Relaxed surfaces of EuGd2BeO5 (Pnma)

Miller indices refer to the conventional cell with roughly a = 9.7 Å, b = 7.0 Å, c = 6.5 Å. A slab's termination, or an adsorbate's site, needn't be the most stable one. Unless it was free, the lattice is the bulk crystal's, which may come from another functional.

A (031) slab (20 Be, 20 Eu, 40 Gd and 100 O atoms, net moment 147.7 μB), relaxed in r2SCAN with the first 64 atoms held:
180
Lattice="9.4603 0 0 0 20.5855 0 0 0 26.4181" pbc="T T F"
O 2.536 8.687 11.167
O 2.194 18.98 11.167
O 8.656 4.975 11.297
Eu 4.922 9.098 11.32
O 5.534 15.268 11.297
Eu 9.268 19.391 11.32
O 9.323 9.595 11.504
O 4.867 19.887 11.504
Gd 6.4 5.66 11.796
Gd 7.79 15.952 11.796
O 7.4 0.277 11.865
O 6.79 10.57 11.865
Be 5.748 0.588 11.981
Be 8.443 10.881 11.981
Be 1.018 1.185 12.202
Be 3.713 11.478 12.202
O 2.67 1.496 12.317
O 2.06 11.789 12.317
Gd 3.06 6.407 12.387
Gd 1.67 16.7 12.387
O 0.137 2.472 12.679
O 4.593 12.765 12.679
Eu 4.538 2.969 12.863
O 0.804 7.092 12.886
Eu 0.192 13.261 12.863
O 3.926 17.385 12.886
O 6.924 3.379 13.015
O 7.267 13.672 13.015
O 5.534 7.729 13.122
O 8.656 18.022 13.122
Gd 7.79 8.574 13.19
Gd 1.67 9.526 13.228
Gd 6.4 18.867 13.19
Gd 3.06 19.819 13.228
O 0.804 0.078 13.296
O 3.926 10.37 13.296
O 2.194 4.428 13.403
O 2.536 14.72 13.403
O 5.534 0.715 13.533
O 8.656 11.008 13.533
Eu 9.268 4.838 13.556
Eu 4.922 15.131 13.556
O 4.867 5.335 13.74
O 9.323 15.628 13.74
Gd 7.79 1.4 14.031
Gd 6.4 11.693 14.031
O 7.4 6.311 14.101
O 6.79 16.603 14.101
Be 5.748 6.622 14.216
Be 8.443 16.914 14.216
Be 1.018 7.219 14.438
Be 3.713 17.511 14.438
Gd 1.67 2.147 14.623
O 2.67 7.53 14.553
Gd 3.06 12.44 14.623
O 2.06 17.822 14.553
O 0.137 8.505 14.914
O 4.593 18.798 14.914
O 3.926 2.832 15.121
Eu 4.538 9.002 15.098
O 0.804 13.125 15.121
Eu 0.192 19.295 15.098
O 6.924 9.413 15.251
O 7.267 19.705 15.251
O 1.521 7.523 7.79
O 3.209 17.815 7.79
Be 1.234 9.046 7.949
Be 3.496 19.339 7.949
Gd 1.106 5.352 7.983
Gd 3.624 15.644 7.983
Eu 0.473 1.429 8.313
O 2.561 9.844 8.286
Eu 4.257 11.722 8.313
O 2.169 20.137 8.286
O 4.339 5.625 8.414
O 0.391 15.918 8.414
O 0.005 9.63 8.639
O 4.725 19.922 8.639
O 8.62 6.065 8.673
O 5.604 8.714 8.744
O 5.57 16.357 8.673
O 8.586 19.007 8.744
Gd 6.418 6.628 8.804
Gd 7.773 16.921 8.804
Gd 3.419 7.876 8.906
Gd 1.311 18.169 8.906
O 7.598 1.46 8.956
Eu 5.015 3.145 8.953
O 6.593 11.753 8.956
Eu 9.175 13.438 8.953
O 2.743 2.437 9.243
O 1.987 12.729 9.243
O 0.083 3.686 9.299
O 4.647 13.979 9.299
Gd 7.519 9.927 9.56
Gd 6.671 20.22 9.56
Be 8.422 4.82 9.698
Be 5.768 15.113 9.698
O 6.796 4.509 9.766
O 7.395 14.802 9.766
Be 3.827 5.486 9.944
Be 0.903 15.778 9.944
O 2.173 5.784 10.067
O 2.557 16.077 10.067
Gd 3.205 0.453 10.163
Gd 1.525 10.746 10.163
O 0.702 1.042 10.636
O 4.632 6.743 10.643
Eu 0.225 7.349 10.556
O 4.028 11.334 10.636
O 0.098 17.036 10.643
Eu 4.505 17.641 10.556
O 5.461 1.682 10.827
O 7.281 7.623 10.843
O 8.729 11.975 10.827
O 6.909 17.916 10.843
Gd 7.891 2.533 10.913
Gd 1.763 3.505 10.92
Gd 6.299 12.826 10.913
Gd 2.967 13.798 10.92
O 4.048 4.317 10.978
O 0.683 14.61 10.978
O 8.778 3.49 15.44
O 5.413 13.783 15.44
Gd 6.493 4.302 15.498
Gd 3.161 5.274 15.505
Gd 7.697 14.595 15.498
Gd 1.569 15.567 15.505
O 2.551 0.184 15.575
O 0.731 6.125 15.591
O 2.179 10.476 15.575
O 3.999 16.418 15.591
O 9.362 1.064 15.775
O 5.432 6.765 15.782
O 4.829 11.357 15.775
O 8.758 17.058 15.782
Eu 4.955 0.458 15.862
Eu 9.235 10.751 15.862
Gd 7.935 7.354 16.255
Gd 6.255 17.647 16.255
O 6.903 2.023 16.351
O 7.287 12.316 16.351
Be 8.557 2.321 16.474
Be 5.633 12.614 16.474
Be 3.692 2.987 16.72
O 2.066 3.298 16.652
Be 1.038 13.28 16.72
O 2.665 13.591 16.652
Gd 1.941 8.173 16.858
Gd 2.789 18.466 16.858
O 4.813 4.121 17.119
O 9.378 14.414 17.119
O 7.473 5.37 17.175
O 6.717 15.663 17.175
Eu 0.285 4.662 17.465
O 2.868 6.347 17.462
Gd 6.041 10.223 17.512
Eu 4.445 14.955 17.465
O 1.862 16.64 17.462
Gd 8.149 20.516 17.512
Gd 1.687 1.179 17.614
Gd 3.043 11.472 17.614
O 3.89 1.742 17.745
O 3.856 9.386 17.675
O 0.84 12.035 17.745
O 0.874 19.679 17.675
O 9.455 8.47 17.779
O 4.735 18.763 17.779
O 9.07 2.182 18.004
O 5.121 12.475 18.004
Eu 5.203 6.378 18.105
O 6.899 8.256 18.132
Eu 8.987 16.671 18.105
O 7.291 18.549 18.132
Gd 5.837 2.455 18.435
Gd 8.354 12.748 18.435
Be 8.226 9.054 18.469
Be 5.964 19.347 18.469
O 6.252 0.284 18.628
O 7.939 10.577 18.628

A (410) slab (20 Be, 20 Eu, 40 Gd and 100 O atoms, net moment 148 μB), relaxed in r2SCAN with the first 68 atoms held:
180
Lattice="6.4342 0 0 0 30.1368 0 0 0 25.9291" pbc="T T F"
O 5.476 14.209 10.991
O 4.176 29.277 10.991
Gd 5.981 0.821 11.136
Be 1.29 2.863 11.124
Gd 3.67 15.889 11.136
Be 1.927 17.932 11.124
O 0.082 6.622 11.151
O 3.135 21.69 11.151
Gd 0.453 12.057 11.333
Gd 2.764 27.125 11.333
O 1.949 4.27 11.364
O 2.168 14.059 11.443
O 1.269 19.339 11.364
O 1.05 29.128 11.443
Eu 2.606 6.518 11.463
Eu 0.611 21.587 11.463
O 4.267 2.494 12.241
Eu 3.829 10.035 12.221
O 5.385 17.563 12.241
Eu 5.823 25.103 12.221
O 4.486 12.283 12.319
O 5.166 27.351 12.319
Gd 5.981 4.496 12.351
Gd 3.67 19.565 12.351
Gd 2.764 0.664 12.548
O 6.352 9.932 12.533
Gd 0.453 15.733 12.548
O 3.299 25 12.533
Be 5.144 13.69 12.56
Be 4.507 28.758 12.56
O 0.959 2.345 12.693
O 1.949 8.382 12.724
O 2.259 17.413 12.693
O 1.269 23.451 12.724
O 4.176 5.932 13.236
O 4.486 14.963 13.205
O 5.476 21 13.236
O 5.166 30.031 13.205
Gd 5.981 7.612 13.381
Be 1.29 9.655 13.369
O 0.082 13.413 13.396
Gd 3.67 22.681 13.381
Be 1.927 24.724 13.369
O 3.135 28.482 13.396
Gd 2.764 3.78 13.578
O 1.949 11.062 13.61
Gd 0.453 18.849 13.578
O 1.269 26.13 13.61
O 1.05 5.782 13.689
Eu 2.606 13.31 13.708
O 2.168 20.851 13.689
Eu 0.611 28.379 13.708
Eu 5.823 1.758 14.467
O 4.267 9.286 14.486
Eu 3.829 16.827 14.467
O 5.385 24.354 14.486
O 5.166 4.006 14.565
Gd 5.981 11.288 14.597
O 4.486 19.075 14.565
Gd 3.67 26.357 14.597
O 3.299 1.655 14.779
Be 4.507 5.413 14.805
Gd 2.764 7.456 14.793
O 6.352 16.723 14.779
Be 5.144 20.482 14.805
Gd 0.453 22.524 14.793
O 0.959 9.136 14.938
O 2.259 24.205 14.938
Eu 5.819 11.485 7.735
Eu 3.832 26.553 7.735
O 5.459 4.261 7.821
O 4.192 19.329 7.821
Gd 3.744 5.7 7.954
Gd 5.907 20.768 7.954
Gd 0.248 2.47 8.211
O 2.022 4.123 8.232
O 3.439 11.092 8.241
O 5.005 13.655 8.24
Gd 2.969 17.539 8.211
O 1.195 19.192 8.232
O 6.212 26.16 8.241
O 4.647 28.723 8.24
O 1.102 9.815 8.29
Be 4.375 15.037 8.342
O 2.115 24.884 8.29
Be 5.276 30.106 8.342
O 4.547 1.318 8.553
O 5.105 16.386 8.553
O 0.287 0.166 8.823
O 5.381 7.324 8.777
Gd 3.487 8.93 8.817
Be 1.925 11.037 8.849
O 2.93 15.234 8.823
O 4.271 22.393 8.777
Gd 6.164 23.998 8.817
Be 1.292 26.105 8.849
Gd 0.471 5.518 9.108
O 2.185 7.071 9.12
O 1.286 12.481 9.105
Gd 2.746 20.587 9.108
O 1.033 22.139 9.12
O 1.931 27.55 9.105
Eu 0.604 14.743 9.161
Eu 2.613 29.811 9.161
Eu 3.745 3.168 9.858
Gd 3.657 12.699 9.926
Eu 5.907 18.237 9.858
Gd 5.994 27.768 9.926
O 5.432 10.85 10.018
O 4.219 25.919 10.018
O 4.474 5.416 10.242
Gd 0.336 8.989 10.189
O 5.177 20.484 10.242
Gd 2.881 24.058 10.189
O 6.318 3.102 10.309
Be 5.092 6.875 10.348
O 3.333 18.17 10.309
Be 4.56 21.943 10.348
O 2.013 1.607 10.496
O 2.165 10.537 10.509
O 1.204 16.675 10.496
O 1.052 25.606 10.509
O 4.42 8.154 10.964
O 5.231 23.222 10.964
O 1.203 0.123 14.965
O 2.014 15.191 14.965
O 5.23 6.67 15.433
O 4.269 12.808 15.42
O 4.421 21.738 15.433
O 5.382 27.876 15.42
Be 1.875 1.402 15.581
O 3.101 5.175 15.62
Be 1.342 16.47 15.581
O 0.116 20.243 15.62
O 1.257 2.861 15.687
Gd 6.098 14.356 15.74
O 1.96 17.929 15.687
Gd 3.553 29.424 15.74
O 1.002 12.495 15.911
O 2.215 27.563 15.911
Gd 2.777 10.646 16.003
Gd 0.44 25.714 16.003
Eu 0.528 5.108 16.071
Eu 2.69 20.177 16.071
O 5.402 1.206 16.809
Gd 3.688 2.758 16.821
Eu 5.83 8.602 16.768
O 5.148 10.864 16.824
O 4.25 16.275 16.809
Gd 5.963 17.827 16.821
Eu 3.821 23.671 16.768
O 4.503 25.932 16.824
O 3.504 8.111 17.106
Be 4.509 12.308 17.081
Gd 2.947 14.415 17.113
O 6.147 23.179 17.106
Be 5.142 27.376 17.081
Gd 0.27 29.484 17.113
O 2.164 0.952 17.152
O 1.054 16.021 17.152
O 1.33 6.959 17.376
O 1.888 22.027 17.376
Be 2.059 8.308 17.587
O 5.332 13.53 17.64
Be 1.158 23.376 17.587
O 4.319 28.598 17.64
O 5.239 4.153 17.697
Gd 3.465 5.806 17.718
O 1.43 9.69 17.689
O 2.995 12.253 17.688
O 4.412 19.222 17.697
Gd 6.186 20.875 17.718
O 1.788 24.758 17.689
O 0.222 27.322 17.688
Gd 0.527 2.577 17.975
Gd 2.69 17.645 17.975
O 2.242 4.016 18.108
O 0.975 19.084 18.108
Eu 0.615 11.86 18.194
Eu 2.602 26.928 18.194

A (212) slab (20 Be, 20 Eu, 40 Gd and 100 O atoms, net moment 144 μB), relaxed in r2SCAN with the first 61 atoms held:
180
Lattice="11.441 0 0 -3.6185 15.264 0 0 0 27.7426" pbc="T T F"
O 6.944 12.466 11.636
Be -0.242 12.488 11.696
O 9.199 4.901 11.817
Be 3.796 8.737 11.87
O 4.342 7.266 11.964
Gd 5.547 14.672 12.014
O 7.099 3.498 12.092
Gd 2.275 10.926 12.203
O 4.07 12.664 12.169
O -1.742 12.711 12.295
O 2.404 5.156 12.503
Eu 5.218 5.167 12.533
O -3.57 15.094 12.491
O 6.885 9.061 12.742
Gd -0.683 14.933 12.717
Gd 8.506 7.036 12.85
O 0.938 12.908 12.824
Eu 6.223 1.538 13.034
O 9.037 1.549 13.064
O -0.048 6.875 13.075
O -1.876 9.258 13.271
O 3.752 9.305 13.398
Gd 5.547 11.043 13.364
O 4.342 3.207 13.474
Gd 2.275 7.297 13.552
O 3.48 14.703 13.602
O 2.242 1.804 13.75
Be 4.027 13.232 13.696
O 0.878 9.503 13.93
Be 8.065 9.481 13.87
Eu -0.185 1.89 13.982
Gd 8.506 3.96 13.994
O 7.871 11.035 14.001
O -0.048 4.229 14.059
O 6.944 5.761 14.13
Gd -0.683 11.304 14.066
Eu 8.008 13.374 14.078
Be -0.242 5.783 14.19
O 5.58 13.46 14.31
Be 3.796 2.032 14.364
O 4.342 0.561 14.458
Gd 5.547 7.967 14.508
O 3.48 12.057 14.586
Gd 2.275 4.221 14.696
O 4.07 5.959 14.662
O 9.699 6.006 14.789
O 7.871 8.389 14.985
O -1.214 13.715 14.996
Eu 1.599 13.726 15.026
O 6.885 2.356 15.235
Gd -0.683 8.228 15.21
Gd 8.506 0.331 15.343
O 0.938 6.203 15.318
Eu 2.605 10.097 15.527
O 11.393 0.17 15.568
O 5.418 10.108 15.557
O 9.565 2.553 15.764
O 3.752 2.6 15.891
Gd 5.547 4.338 15.857
Gd 2.275 0.592 16.045
O 0.724 11.766 15.967
O -0.853 6.831 7.928
Gd 1.09 5.336 8.002
O 3.881 10.997 7.969
Gd 2.906 12.875 8.026
Eu 6.415 14.959 7.981
O 3.485 5.111 8.165
O 1.848 7.492 8.276
O 1.008 0.051 8.373
O 7.598 6.937 8.408
Gd 9.053 8.66 8.481
Eu 3.428 0.026 8.74
Be 0.316 7.671 8.739
O 7.173 12.855 8.676
O 8.079 1.425 8.768
Gd 5.773 5.664 8.777
O 3.853 2.303 8.898
Be 7.948 11.564 8.879
O -0.204 9.138 9.044
Gd 3.155 9.213 8.976
O 2.235 15.097 9.016
Gd 0.721 2.145 9.124
Be 3.476 3.839 9.078
Eu 0.027 11.429 9.104
O 4.578 7.486 9.197
O 4.537 13.934 9.152
Be 7.485 0.101 9.341
O -0.901 3.804 9.258
O 7.379 10.189 9.347
Gd 9.288 5.703 9.414
O 7.517 4.12 9.624
O -2.151 11.776 9.615
Gd 5.953 2.184 9.741
O 1.957 3.97 9.825
Eu 5.351 11.808 9.881
O 2.252 12.02 10.022
O 0.448 6.48 10.056
O 10.499 0.507 10.249
Gd 2.894 6.32 10.326
Gd -2.839 13.874 10.255
O 4.562 4.282 10.358
Eu 6.341 8.318 10.511
Gd 9.113 2.431 10.596
O 9.034 8.058 10.636
O -0.13 13.649 10.568
O 1.823 0.787 10.871
O 7.404 0.528 10.989
O 4.43 9.904 10.96
Gd 2.199 14.069 11.123
Be 7.576 4.677 11.185
O 6.968 6.131 11.178
O 2.258 8.595 11.268
Be 0.256 0.942 11.415
Eu -0.171 8.546 11.437
O 4.557 0.974 11.456
Gd 8.55 10.778 11.547
O 0.046 2.47 11.552
Gd 2.999 2.745 11.578
Eu 0.164 4.765 11.617
O -0.044 10.927 11.556
O 3.253 7.916 15.768
Be 3.932 6.563 16.104
Be 8.077 2.78 16.42
O 0.961 2.955 16.409
O -1.368 10.284 16.379
O 7.91 4.354 16.545
Gd -0.73 4.504 16.489
Eu 7.576 10.447 16.514
Gd 4.814 12.518 16.474
O 7.625 12.768 16.503
Eu 8.033 6.706 16.639
O 3.305 14.334 16.552
Be 7.529 14.334 16.638
O 5.512 6.727 16.759
Be 0.226 10.595 16.896
O 3.29 5.369 16.975
O 0.888 9.152 16.951
O 0.498 14.566 17.001
Gd 5.528 1.296 17.15
O 5.989 14.553 17.21
O -1.041 6.865 17.323
Eu 1.551 6.937 17.434
Gd -1.247 12.894 17.446
O 7.888 1.744 17.633
O 3.158 11.238 17.655
O -2.734 14.727 17.784
Gd 10.621 1.391 17.918
O 5.444 3.798 18.024
Eu 2.611 3.366 18.128
O 5.742 11.353 18.295
Gd 1.919 13.124 18.323
O 3.234 1.204 18.355
O 7.799 8.699 18.398
O 0.247 11.186 18.442
O 10.056 3.662 18.567
Gd 5.157 9.117 18.565
Be 0.354 15.128 18.633
O 3.288 7.834 18.748
Gd -1.601 9.779 18.736
Gd 4.655 5.923 18.779
O 0.735 5.045 18.879
O -2.637 11.717 18.863
Gd 7.042 13.105 18.882
O 5.59 0.064 18.988
Eu 7.688 3.857 19.023
Be 4.209 11.562 19.015
Gd 1.896 9.629 19.142
Be 0.041 3.691 19.164
O 0.729 2.36 19.338
O 8.293 6.207 19.307
Be 7.406 7.461 19.301
O 4.007 13.094 19.28
O -0.319 13.895 19.299
Gd -0.964 6.426 19.438
Eu 7.95 0.066 19.461
O 5.946 7.404 19.72
O 6.825 15.185 19.735
O -0.103 8.433 19.761
O 3.866 10.313 19.915
Eu 1.576 0.267 19.953

A (011) slab (12 Be, 12 Eu, 24 Gd and 60 O atoms, net moment 84.1 μB), relaxed in r2SCAN with the first 36 atoms held:
108
Lattice="9.4603 0 0 0 9.6213 0 0 0 28.9802" pbc="T T F"
Gd 1.67 0.701 12.534
O 2.194 3.287 12.514
Gd 3.06 5.512 12.534
O 2.536 8.098 12.514
Eu 9.268 3.58 12.84
Eu 4.922 8.391 12.84
O 4.867 3.934 13.233
O 9.323 8.745 13.233
O 3.926 1.076 13.294
O 0.804 5.886 13.294
O 8.656 1.53 13.799
O 5.534 6.341 13.799
O 7.4 4.63 14.007
O 6.79 9.441 14.007
Be 8.443 0.041 14.253
Gd 6.4 2.247 14.252
Be 5.748 4.852 14.253
Gd 7.79 7.057 14.252
Be 3.713 0.467 14.727
Gd 3.06 3.072 14.728
Be 1.018 5.277 14.727
Gd 1.67 7.882 14.728
O 2.06 0.689 14.973
O 2.67 5.499 14.973
O 0.804 3.788 15.181
O 3.926 8.599 15.181
O 4.593 1.384 15.747
O 5.534 4.243 15.687
O 0.137 6.195 15.747
O 8.656 9.053 15.687
Eu 0.192 1.739 16.141
Eu 4.538 6.549 16.141
Gd 7.79 4.617 16.447
Gd 6.4 9.428 16.447
O 7.267 2.032 16.466
O 6.924 6.842 16.466
Gd 3.006 1.212 7.943
Eu 5.013 4.169 7.934
Gd 1.724 6.022 7.943
Eu 9.177 8.98 7.934
O 2.823 3.394 8.078
O 1.908 8.204 8.078
O 0.796 1.394 8.448
O 3.934 6.204 8.448
O 0.04 4.444 8.636
O 4.69 9.254 8.636
O 5.638 2.159 9.017
O 8.552 6.97 9.017
O 7.413 0.219 9.285
Be 5.794 0.604 9.329
O 6.777 5.03 9.285
Be 8.396 5.415 9.329
Gd 7.864 2.796 9.512
Gd 6.326 7.606 9.512
Be 0.936 0.944 9.944
Be 3.795 5.755 9.944
Gd 1.694 3.544 9.982
Gd 3.036 8.355 9.982
O 2.627 1.155 10.25
O 2.103 5.965 10.25
O 4.073 4.347 10.536
O 0.657 9.157 10.536
O 0.132 1.973 10.924
O 4.598 6.784 10.924
O 5.595 0.02 10.956
O 8.596 4.83 10.956
Eu 4.587 2.221 11.329
Eu 0.143 7.032 11.329
Gd 7.805 0.279 11.621
Gd 6.385 5.089 11.621
O 6.953 2.576 11.703
O 7.238 7.387 11.703
O 2.507 2.743 17.277
O 2.223 7.553 17.277
Gd 3.075 0.229 17.36
Gd 1.655 5.04 17.36
Eu 4.873 3.097 17.651
Eu 9.317 7.908 17.651
O 0.864 0.488 18.024
O 3.866 5.299 18.024
O 9.328 3.345 18.056
O 4.862 8.156 18.056
O 5.387 0.972 18.444
O 8.803 5.782 18.444
O 6.833 4.164 18.73
O 7.357 8.974 18.73
Gd 7.766 1.774 18.998
Be 8.525 4.374 19.036
Gd 6.424 6.585 18.998
Be 5.666 9.185 19.036
Gd 1.596 2.523 19.468
Gd 3.134 7.333 19.468
O 2.683 0.289 19.695
Be 3.666 4.714 19.651
O 2.047 5.099 19.695
Be 1.064 9.525 19.651
O 3.822 3.159 19.963
O 0.908 7.97 19.963
O 9.42 0.875 20.344
O 4.77 5.685 20.344
O 8.665 3.925 20.532
O 5.526 8.735 20.532
O 6.638 1.925 20.903
O 7.553 6.735 20.903
Eu 4.447 1.149 21.046
Gd 6.454 4.107 21.037
Eu 0.283 5.96 21.046
Gd 7.736 8.917 21.037

A (211) slab (16 Be, 16 Eu, 32 Gd and 80 O atoms, net moment 117.9 μB), relaxed in r2SCAN with the first 50 atoms held:
144
Lattice="9.6213 0 0 -1.0156 13.4549 0 0 0 28.7684" pbc="T T F"
O 0.369 9.418 12.112
Gd -0.822 11.613 12.098
Be 3.836 7.545 12.341
O 1.764 11.967 12.484
O 3.735 3.117 12.629
Gd 8.92 4.266 12.71
O 6.574 12.208 12.728
O 5.326 7.371 12.812
O 7.583 9.485 12.984
O 6.334 4.649 13.069
Gd 3.989 12.59 13.086
O 0.568 0.285 13.168
O 1.524 4.889 13.312
Be -0.549 9.312 13.455
Gd 4.109 5.244 13.698
O 2.919 7.438 13.685
Be 4.344 2.248 13.788
O 3.426 0.903 13.879
Eu 7.375 7.12 13.922
Gd 2.056 9.772 13.918
O 5.833 1.775 13.956
O 4.484 10.22 14.023
Eu 7.883 0.662 14.195
Gd 1.739 2.706 14.253
O 0.06 8.143 14.311
O -0.327 10.649 14.457
O 8.933 2.806 14.703
O 8.546 5.312 14.849
Gd 6.867 10.749 14.907
Eu 0.723 12.793 14.965
O 4.122 3.235 15.137
Gd 6.55 3.683 15.242
Eu 1.231 6.335 15.238
O 2.772 11.68 15.204
O 5.179 12.552 15.281
Be 4.262 11.207 15.372
O 5.687 6.016 15.475
Gd 4.496 8.211 15.461
Be 9.155 4.143 15.705
O 7.082 8.565 15.848
O 8.038 13.17 15.992
Gd 4.617 0.865 16.074
O 2.271 8.806 16.091
O 1.023 3.97 16.176
O 3.28 6.083 16.348
O 2.032 1.247 16.432
Gd -0.314 9.189 16.45
O 4.871 10.338 16.531
O 6.842 1.488 16.676
Be 4.77 5.91 16.819
O 9.098 3.881 7.988
O 7.504 9.877 8.113
Eu 0.682 5.88 8.185
Gd 6.974 4.127 8.396
O 7.558 12.563 8.441
O 3.642 9.561 8.551
Gd 5.46 10.711 8.58
Eu 0.16 13.104 8.55
Gd 4.345 1.376 8.745
O 2.874 5.412 8.656
Be 4.268 4.841 8.762
O 5.411 5.84 8.814
O 4.677 12.881 8.892
Be 7.989 11.165 9.029
O 8.189 6.475 9.168
O 7.262 2.021 9.289
O 4.725 3.469 9.419
Gd 3.67 7.57 9.367
O 2.209 1.917 9.451
O -0.158 10.98 9.641
O 1.217 7.82 9.679
Gd 8.266 8.691 9.702
O 2.212 12.843 9.671
Gd -0.184 2.677 9.76
O 5.971 8.285 10.121
Be 3.73 12.674 10.174
Gd 6.482 13.364 10.232
Eu 2.03 10.395 10.29
Be 8.675 5.645 10.408
O 7.031 10.977 10.381
O 0.494 4.989 10.505
O 7.637 4.374 10.578
O 0.224 0.3 10.681
Eu 2.61 4.04 10.782
Gd 6.163 6.237 10.941
O 4.181 11.453 11.028
O 4.931 0.593 11.175
O 3.673 6.117 11.44
Gd 2.535 0.659 11.549
Eu 6.032 2.729 11.538
O 3.222 8.694 11.495
O 8.497 6.527 11.813
Gd 1.17 7.195 11.781
Eu 5.557 9.786 11.859
Be -0.023 1.236 12.043
O 8.147 1.838 11.993
O 0.964 2.535 12.013
Gd -0.061 1.854 17.064
O 8.246 4.057 17.095
Be 8.661 12.263 17.139
O 7.677 10.946 17.188
Eu 3.085 3.717 17.275
Gd 7.327 6.369 17.296
O 0.495 11.66 17.265
O 0.081 6.817 17.427
Eu 2.631 10.703 17.615
Gd 6.087 12.819 17.587
O 5.373 4.755 17.672
O 4.959 7.318 17.732
O 3.66 12.915 17.923
Gd 2.442 7.227 18.175
O 4.333 1.994 18.394
Eu 5.945 9.406 18.434
O 8.461 13.267 18.52
O 8.08 8.452 18.64
O 0.951 9.057 18.597
O 1.487 2.809 18.817
Be -0.109 7.796 18.786
Eu 6.614 3.072 18.88
Be 4.94 0.653 19.019
Gd 0.121 4.873 18.975
O 2.632 5.22 19.047
Gd 1.186 13.302 19.017
O 7.46 5.61 19.399
Gd 8.672 10.739 19.351
O 6.483 0.579 19.483
O 6.519 11.518 19.746
O 8.803 2.713 19.815
Gd 4.86 5.866 19.79
Be 0.611 2.241 19.904
O 0.38 6.954 20.011
O 1.07 11.386 20.061
O 3.179 7.636 20.291
O 3.854 10.068 20.269
O 4.054 0.351 20.355
Gd 3.382 2.509 20.391
O 4.983 3.875 20.647
O 5.704 7.96 20.571
Be 4.335 8.601 20.561
Eu 8.529 0.388 20.739
O 1.263 1.163 20.73
Gd 1.606 9.229 20.748
Gd 4.594 12.112 20.708
Eu 7.885 7.371 21.04

A (111) slab (12 Be, 12 Eu, 24 Gd and 60 O atoms, net moment 88 μB), relaxed in r2SCAN with the first 42 atoms held:
108
Lattice="9.6213 0 0 4.3029 10.601 0 0 0 28.7746" pbc="T T F"
O 8.425 5.403 11.754
Be 3.836 6.444 12.005
O 7.583 8.489 11.999
O 5.326 6.43 12.507
Be 9.072 8.474 12.501
Eu 6.041 1.653 12.828
Gd 11.677 9.057 12.794
O 4.484 9.516 12.751
O 9.294 10.06 13.026
O 0.877 1.524 13.204
O 2.919 6.77 13.313
O 8.091 0.674 13.408
Gd 8.92 3.453 13.395
Gd 6.867 10.297 13.421
O 6.334 3.929 13.614
Eu 7.375 6.543 13.639
Be 9.58 0.278 13.717
O 3.735 2.337 13.682
O 9.682 7.637 13.683
O 11.145 4.235 13.768
Gd 4.109 4.693 14.022
Gd 4.496 8.067 14.752
O 7.082 8.525 15.006
Be 4.344 1.881 15.058
O 8.546 5.123 15.091
Eu 10.852 6.217 15.135
O 4.871 10.423 15.092
O 11.893 8.831 15.161
O 5.833 1.485 15.367
Gd 1.739 2.462 15.354
Gd 9.307 9.307 15.38
O 5.687 5.99 15.462
O 3.426 0.634 15.571
O 8.933 2.7 15.748
Eu 7.883 0.506 15.947
O 4.122 3.244 16.023
Gd 6.55 3.703 15.981
Be 9.155 4.286 16.274
O 3.28 6.33 16.268
O 10.644 4.271 16.776
Be 4.77 6.315 16.77
O 9.802 7.357 17.02
O 7.497 0.139 7.95
Be 8.911 0.289 8.424
Eu 10.271 3.894 8.571
O 4.54 0.958 8.734
Gd 2.262 0.446 8.758
O 9.36 1.69 8.921
O 5.196 3.676 8.934
Gd 6.802 1.889 9.095
O 2.659 2.738 9.143
Gd 3.979 5.477 9.115
Eu 11.687 8.619 9.17
O 7.648 8.967 9.196
O 4.455 9.846 9.176
Be 4.221 2.448 9.315
O 8.036 4.399 9.383
O 10.448 6.149 9.407
O 5.925 6.3 9.718
Gd 8.246 6.783 9.754
Gd 8.93 10.225 10.576
O 7.135 0.012 10.789
Be 8.664 4.029 10.768
O 3.262 7.324 10.779
Eu 5.535 8.4 10.751
O 4.901 2.166 10.887
O 2.272 0.374 10.966
O 10.176 3.689 11.046
Gd 9.284 0.895 11.134
Gd 6.07 4.486 11.124
O 10.026 8.186 11.185
O 7.796 2.767 11.38
O 3.58 4.879 11.482
Gd 10.863 5.915 11.601
Eu 2.582 2.696 11.653
Eu 6.024 10.064 17.122
Gd 7.364 6.845 17.174
O 5.026 7.881 17.293
O 10.431 9.992 17.394
Gd 4.64 1.263 17.64
O 8.201 4.574 17.589
Gd 12.157 8.274 17.651
O 8.051 9.07 17.729
O 2.031 1.785 17.809
O 13.326 10.594 17.887
O 6.789 2.147 17.986
Eu 3.071 4.36 18.023
O 5.344 5.436 17.996
Be 9.563 8.731 18.007
Gd 9.297 2.534 18.198
Gd 9.981 5.976 19.021
O 2.681 6.46 19.057
O 7.779 6.611 19.367
O 10.191 8.361 19.392
Be 4.385 10.312 19.46
O 4.151 2.914 19.599
O 10.579 3.793 19.578
Eu 6.54 4.141 19.605
O 5.946 10.022 19.631
Gd 7.122 0.269 19.68
Gd 4.627 7.282 19.659
O 13.031 9.084 19.841
O 4.564 0.469 19.853
O 9.384 1.2 20.041
Gd 2.04 1.713 20.016
Eu 7.956 8.866 20.204
Be 5.013 1.87 20.351
O 6.427 2.02 20.825
